Relaxed point defects in AsSbIn2 (P212121)

Each is one defect in a periodic cell, named by the atoms that it adds and removes. Nearby atoms may have rearranged, and its site needn't be the most stable one. Unless it was free, the lattice is the bulk crystal's, which may come from another functional.

One As vacancy (As11In24Sb12, charge -4, atomic moments summing to 0.5 μB), relaxed in r2SCAN+rVV10:
47
Lattice="7.7589 -7.6163 0 0 -7.6163 8.9203 -7.7589 -7.6163 -8.9203" pbc="T T T"
In -4.644 -8.254 -7.269
Sb -0.518 -13.76 -5.873
In -3.151 -12.735 -5.678
As -3.345 -10.061 -5.658
In -0.841 -16.567 -5.597
In -0.826 -9.144 -5.64
Sb 3.313 -13.058 -3.52
In 3.06 -10.227 -3.456
In -4.725 -10.122 -3.351
As 0.642 -9.09 -3.355
As 0.544 -16.727 -3.266
In 0.665 -14.034 -3.275
In 0.607 -6.389 -3.289
Sb -4.493 -12.95 -3.134
In -0.593 -10.2 -1.315
As -0.557 -12.856 -1.247
Sb -3.2 -9.081 -1.165
Sb 4.485 -9.116 -1.247
In -3.081 -6.243 -1.192
As -0.592 -5.277 -1.183
In -0.654 -2.577 -1.246
As -0.717 -20.431 -1.081
In -0.75 -17.703 -1.142
Sb -3.252 -16.295 -0.916
In -3.195 -13.371 -0.557
In -6.331 -13.293 0.727
As 3.318 -13.721 1.147
In 0.809 -12.875 1.057
In 0.841 -5.195 1.109
Sb 0.833 -17.895 1.249
As 3.289 -6.203 1.168
Sb 0.743 -2.374 1.216
Sb 0.659 -10.016 1.252
In 3.216 -8.858 1.312
In 3.225 -16.398 1.371
In -3.504 -12.995 2.478
Sb -0.784 -13.894 3.147
In 4.489 -12.562 3.231
As -3.253 -10.155 3.212
Sb -0.707 -6.158 3.254
As 4.437 -9.886 3.415
In -0.893 -9.001 3.391
Sb 3.124 -12.707 5.725
As 0.557 -8.985 5.666
In 3.099 -9.807 5.802
In 0.575 -6.268 5.807
In 4.648 -13.881 7.766

One Sb vacancy (As12In24Sb11, charge -4, atomic moments summing to 0.5 μB), relaxed in r2SCAN+rVV10:
47
Lattice="7.7589 -7.6163 0 0 -7.6163 8.9203 -7.7589 -7.6163 -8.9203" pbc="T T T"
In -4.502 -8.834 -7.605
In -3.135 -12.687 -5.772
As -3.272 -10.017 -5.59
In -0.772 -16.559 -5.524
Sb -0.518 -13.709 -5.478
In -0.794 -9.021 -5.537
As 0.658 -16.652 -3.268
Sb -4.503 -12.978 -3.257
In 3.025 -10.579 -3.255
In -4.697 -10.143 -3.27
As 0.668 -9.127 -3.283
In 1.429 -13.873 -3.122
In 0.519 -6.414 -3.128
In 4.09 -13.287 -1.777
In -0.557 -17.852 -1.299
In -0.756 -10.201 -1.336
Sb 4.558 -9.061 -1.272
Sb -3.178 -8.759 -1.348
In -0.649 -2.665 -1.329
Sb -3.135 -16.692 -1.177
As -0.483 -12.871 -1.233
As -0.555 -20.528 -1.119
In -2.929 -13.842 -1.065
As -0.853 -5.32 -1.133
As 3.231 -13.678 1.003
In 0.816 -5.229 0.99
As 3.307 -6.167 1.135
In 0.899 -20.497 1.161
Sb 0.772 -17.622 1.209
In 3.348 -16.359 1.236
As -4.375 -13.788 1.242
In 0.738 -12.801 1.18
Sb 0.678 -9.942 1.167
Sb 0.687 -2.371 1.194
In 3.287 -8.857 1.257
In 4.438 -12.646 3.102
Sb -0.705 -6.156 3.217
Sb -0.879 -13.78 3.306
As -3.351 -9.984 3.296
As 4.502 -9.945 3.335
In -0.92 -9.009 3.29
In -3.659 -12.751 3.718
In 3.04 -10.036 5.598
As 0.569 -9.085 5.572
Sb 3.134 -12.879 5.658
In 0.631 -6.406 5.725
In 4.73 -13.856 7.779

One interstitial Sb atom (As12In24Sb13, charge -2, atomic moments summing to 0.5 μB), loosely relaxed in r2SCAN+rVV10:
49
Lattice="7.7589 -7.6163 0 0 -7.6163 8.9203 -7.7589 -7.6163 -8.9203" pbc="T T T"
In -4.42 -8.863 -7.639
In -3.216 -12.76 -5.763
Sb -0.578 -13.727 -5.748
As -3.251 -10.101 -5.681
In -0.848 -16.543 -5.621
In -0.741 -9.29 -5.621
Sb 3.356 -12.866 -3.503
In -4.758 -10.144 -3.484
As 0.597 -16.67 -3.353
Sb -4.618 -12.979 -3.293
As 0.6 -9.138 -3.302
In 0.723 -6.457 -3.269
In 0.742 -13.968 -3.235
In 3.045 -10.075 -3.219
Sb -3.12 -8.833 -1.631
In -0.607 -17.869 -1.32
In -0.644 -10.167 -1.287
In -0.614 -2.624 -1.305
As -0.528 -20.563 -1.194
Sb -3.153 -16.655 -1.222
As -0.537 -12.847 -1.221
In -2.976 -6.006 -1.183
As -0.441 -5.287 -1.184
In -3.015 -13.793 -1.106
Sb 4.51 -9.274 -0.909
Sb -3.56 -10.61 0.511
In 1.047 -20.443 1.027
Sb 0.933 -17.572 1.114
As 3.392 -13.47 1.051
In 0.874 -12.701 1.067
As 3.291 -6.183 1.107
As -4.263 -13.82 1.249
In 0.88 -5.11 1.196
Sb 0.729 -2.283 1.175
Sb 0.46 -9.903 1.337
In 3.088 -8.818 1.495
In 3.315 -15.964 1.973
Sb -0.757 -6.46 2.974
Sb -0.506 -14.079 3.093
In -2.766 -12.403 3.091
In 4.731 -12.434 3.132
As 4.429 -9.813 3.508
In -1.43 -9.837 3.561
As 4.338 -15.858 4.356
As 0.477 -9.183 5.5
In 0.486 -6.477 5.528
Sb 3.345 -13.001 5.603
In 2.925 -10.192 5.745
In 4.787 -14.052 7.816
